Relaxed structures from a DFT study of interstitial C at the 1/2⟨110⟩ edge dislocation in Cu (Fm-3m)

They can include metastable forms and reference structures, such as a clean host or a free molecule. Learned potentials proposed many of the starting structures, and made any amorphous part.

The defect in the perfect supercell (CCu288), relaxed in PBEsol with the first 44 atoms held:
289
Lattice="20.1574 0 0 10.0787 18.5157 0 0 0 8.7284" pbc="T T T"
Cu 10.079 6.172 0
Cu 12.598 6.172 0
Cu 20.157 12.344 0
Cu 22.677 12.344 0
Cu 11.339 2.057 0.727
Cu 6.299 8.229 0.727
Cu 16.378 8.229 0.727
Cu 21.417 14.401 0.727
Cu 10.079 4.115 1.455
Cu 12.598 4.115 1.455
Cu 20.157 10.287 1.455
Cu 22.677 10.287 1.455
Cu 11.339 0 2.182
Cu 8.819 6.172 2.182
Cu 11.339 6.172 2.182
Cu 13.858 6.172 2.182
Cu 21.417 12.344 2.182
Cu 11.339 4.115 3.637
Cu 18.898 10.287 3.637
Cu 21.417 10.287 3.637
Cu 23.937 10.287 3.637
Cu 21.417 16.458 3.637
Cu 10.079 6.172 4.364
Cu 12.598 6.172 4.364
Cu 20.157 12.344 4.364
Cu 22.677 12.344 4.364
Cu 11.339 2.057 5.092
Cu 6.299 8.229 5.092
Cu 16.378 8.229 5.092
Cu 21.417 14.401 5.092
Cu 10.079 4.115 5.819
Cu 12.598 4.115 5.819
Cu 20.157 10.287 5.819
Cu 22.677 10.287 5.819
Cu 11.339 0 6.546
Cu 8.819 6.172 6.546
Cu 11.339 6.172 6.546
Cu 13.858 6.172 6.546
Cu 21.417 12.344 6.546
Cu 11.339 4.115 8.001
Cu 18.898 10.287 8.001
Cu 21.417 10.287 8.001
Cu 23.937 10.287 8.001
Cu 21.417 16.458 8.001
Cu 10.082 0.001 0.001
Cu 12.592 -0.001 0.001
Cu 15.099 0 0
Cu 17.598 0.003 0
Cu 15.118 6.17 0
Cu 7.551 12.33 0.002
Cu 10.076 12.325 0.008
Cu 12.604 12.326 0.006
Cu 25.193 12.34 -0.001
Cu 1.258 2.099 0.717
Cu 3.799 2.088 0.723
Cu 6.311 2.065 0.73
Cu 8.823 2.06 0.729
Cu 13.852 2.058 0.732
Cu 16.362 2.062 0.733
Cu 18.873 2.085 0.728
Cu 8.817 8.223 0.73
Cu 11.339 8.224 0.731
Cu 13.86 8.224 0.73
Cu 18.896 8.234 0.724
Cu 21.417 8.235 0.723
Cu 23.938 8.236 0.725
Cu 8.799 14.37 0.731
Cu 11.341 14.36 0.738
Cu 13.882 14.374 0.727
Cu 16.394 14.397 0.722
Cu 18.904 14.4 0.723
Cu 23.932 14.399 0.725
Cu 26.445 14.394 0.725
C 11.337 17.487 0.727
Cu 2.522 4.134 1.446
Cu 20.152 4.133 1.448
Cu 5.047 4.129 1.453
Cu 7.563 4.119 1.455
Cu 15.113 4.117 1.458
Cu 17.628 4.126 1.456
Cu 7.558 10.281 1.457
Cu 10.078 10.274 1.462
Cu 12.599 10.276 1.461
Cu 15.119 10.283 1.457
Cu 17.637 10.289 1.455
Cu 25.198 10.289 1.456
Cu 9.997 16.389 1.498
Cu 12.687 16.396 1.496
Cu 15.158 16.455 1.454
Cu 17.657 16.459 1.454
Cu 20.164 16.459 1.454
Cu 22.674 16.457 1.453
Cu 25.182 16.456 1.455
Cu 27.682 16.452 1.456
Cu 3.811 0.017 2.193
Cu 6.317 0.006 2.182
Cu 8.826 0.003 2.183
Cu 13.85 0.001 2.184
Cu 16.358 0.001 2.184
Cu 18.862 0.013 2.196
Cu 3.78 6.183 2.177
Cu 6.302 6.178 2.183
Cu 16.374 6.176 2.184
Cu 18.895 6.181 2.178
Cu 21.416 6.184 2.174
Cu 8.818 12.329 2.19
Cu 11.34 12.327 2.194
Cu 13.861 12.333 2.188
Cu 16.379 12.345 2.18
Cu 18.899 12.344 2.181
Cu 23.936 12.343 2.182
Cu 26.457 12.344 2.182
Cu 1.257 0.076 2.268
Cu 2.532 2.09 2.909
Cu 5.05 2.068 2.907
Cu 7.565 2.063 2.913
Cu 10.08 2.06 2.911
Cu 12.594 2.058 2.912
Cu 15.108 2.06 2.916
Cu 17.622 2.067 2.911
Cu 20.139 2.091 2.912
Cu 5.041 8.232 2.909
Cu 7.561 8.232 2.912
Cu 10.078 8.225 2.914
Cu 12.598 8.226 2.914
Cu 15.116 8.231 2.912
Cu 17.636 8.231 2.909
Cu 20.157 8.235 2.906
Cu 22.677 8.236 2.905
Cu 10.073 14.374 2.936
Cu 12.606 14.379 2.934
Cu 15.124 14.402 2.906
Cu 17.643 14.402 2.904
Cu 20.16 14.401 2.908
Cu 22.677 14.4 2.907
Cu 25.194 14.399 2.907
Cu 27.712 14.398 2.91
Cu 3.785 4.13 3.632
Cu 6.304 4.119 3.638
Cu 8.821 4.117 3.637
Cu 13.854 4.117 3.639
Cu 16.371 4.118 3.641
Cu 18.888 4.13 3.634
Cu 21.415 4.133 3.627
Cu 6.299 10.287 3.637
Cu 8.82 10.283 3.643
Cu 11.339 10.28 3.646
Cu 13.857 10.284 3.643
Cu 16.378 10.287 3.637
Cu 16.398 16.462 3.638
Cu 18.908 16.46 3.635
Cu 23.928 16.456 3.636
Cu 26.439 16.458 3.64
Cu 11.341 16.453 3.659
Cu 13.888 16.456 3.653
Cu 28.948 16.453 3.653
Cu 2.537 0.009 4.379
Cu 5.059 0.006 4.361
Cu 7.572 0.004 4.365
Cu 10.082 0.001 4.365
Cu 12.594 0 4.365
Cu 15.104 0 4.367
Cu 17.616 0.002 4.363
Cu 20.138 0.009 4.381
Cu 5.041 6.176 4.363
Cu 7.561 6.174 4.365
Cu 15.116 6.173 4.365
Cu 17.634 6.176 4.364
Cu 20.155 6.183 4.356
Cu 22.676 6.184 4.356
Cu 7.557 12.341 4.364
Cu 10.079 12.333 4.381
Cu 12.599 12.335 4.38
Cu 15.121 12.343 4.363
Cu 17.641 12.343 4.361
Cu 25.194 12.342 4.362
Cu 1.258 2.064 5.073
Cu 3.79 2.069 5.081
Cu 6.305 2.061 5.094
Cu 8.822 2.061 5.094
Cu 13.854 2.058 5.096
Cu 16.369 2.059 5.097
Cu 18.883 2.067 5.085
Cu 8.82 8.227 5.095
Cu 11.339 8.225 5.096
Cu 13.858 8.226 5.095
Cu 18.897 8.232 5.088
Cu 21.417 8.234 5.087
Cu 23.936 8.232 5.088
Cu 8.808 14.39 5.101
Cu 11.341 14.395 5.109
Cu 13.873 14.392 5.098
Cu 16.387 14.4 5.086
Cu 18.902 14.401 5.087
Cu 23.934 14.398 5.089
Cu 26.451 14.398 5.089
Cu 2.52 4.126 5.802
Cu 5.041 4.118 5.818
Cu 7.562 4.117 5.821
Cu 15.114 4.116 5.822
Cu 17.635 4.116 5.82
Cu 20.156 4.124 5.803
Cu 7.558 10.283 5.82
Cu 10.079 10.275 5.827
Cu 12.601 10.276 5.827
Cu 15.121 10.283 5.819
Cu 17.64 10.286 5.818
Cu 25.195 10.285 5.818
Cu 10.062 16.449 5.804
Cu 12.618 16.45 5.802
Cu 15.14 16.457 5.819
Cu 17.652 16.459 5.815
Cu 20.162 16.459 5.818
Cu 22.674 16.457 5.818
Cu 25.184 16.454 5.818
Cu 27.698 16.453 5.822
Cu 1.259 0.008 6.522
Cu 3.808 0.006 6.529
Cu 6.317 0.001 6.543
Cu 8.828 0.002 6.547
Cu 13.848 -0.001 6.548
Cu 18.867 0.003 6.529
Cu 3.778 6.176 6.54
Cu 6.299 6.172 6.546
Cu 16.377 6.171 6.546
Cu 18.898 6.175 6.54
Cu 21.417 6.179 6.537
Cu 13.868 12.329 6.548
Cu 16.385 12.341 6.542
Cu 18.901 12.342 6.544
Cu 23.935 12.341 6.546
Cu 26.452 12.34 6.544
Cu 26.437 18.513 6.545
Cu 8.813 12.329 6.551
Cu 11.34 12.326 6.556
Cu 2.526 2.084 7.246
Cu 20.15 2.08 7.248
Cu 5.044 2.061 7.272
Cu 7.562 2.06 7.276
Cu 10.079 2.059 7.276
Cu 12.596 2.057 7.275
Cu 15.113 2.057 7.279
Cu 17.632 2.056 7.277
Cu 5.038 8.227 7.271
Cu 7.558 8.226 7.274
Cu 10.079 8.223 7.278
Cu 12.599 8.224 7.277
Cu 15.119 8.227 7.274
Cu 17.64 8.228 7.271
Cu 20.158 8.233 7.269
Cu 22.677 8.234 7.269
Cu 10.067 14.369 7.273
Cu 12.617 14.369 7.27
Cu 15.134 14.392 7.271
Cu 17.647 14.399 7.267
Cu 20.162 14.4 7.271
Cu 22.676 14.399 7.272
Cu 25.191 14.396 7.27
Cu 27.706 14.391 7.275
Cu 11.343 16.383 7.915
Cu 3.78 4.13 7.992
Cu 6.299 4.115 8.001
Cu 8.82 4.116 8.001
Cu 13.857 4.115 8.002
Cu 16.377 4.113 8.003
Cu 18.895 4.126 7.995
Cu 21.416 4.132 7.988
Cu 6.296 10.281 8
Cu 8.818 10.276 8.006
Cu 11.34 10.275 8.009
Cu 13.861 10.278 8.005
Cu 16.382 10.282 7.999
Cu 13.894 16.446 7.986
Cu 28.944 16.443 7.989
Cu 16.398 16.458 7.998
Cu 18.906 16.458 7.999
Cu 23.93 16.456 8
Cu 26.439 16.453 8
Cu 5.073 0.007 8.726
Cu 7.574 0.003 8.728
Cu 2.6 0.07 8.685
Cu 20.068 0.064 8.686
Cu 5.04 6.177 8.726
Cu 7.558 6.17 8.727
Cu 17.637 6.176 8.726
Cu 20.156 6.183 8.721
Cu 22.678 6.185 8.721
Cu 15.128 12.333 8.727
Cu 17.643 12.342 8.725
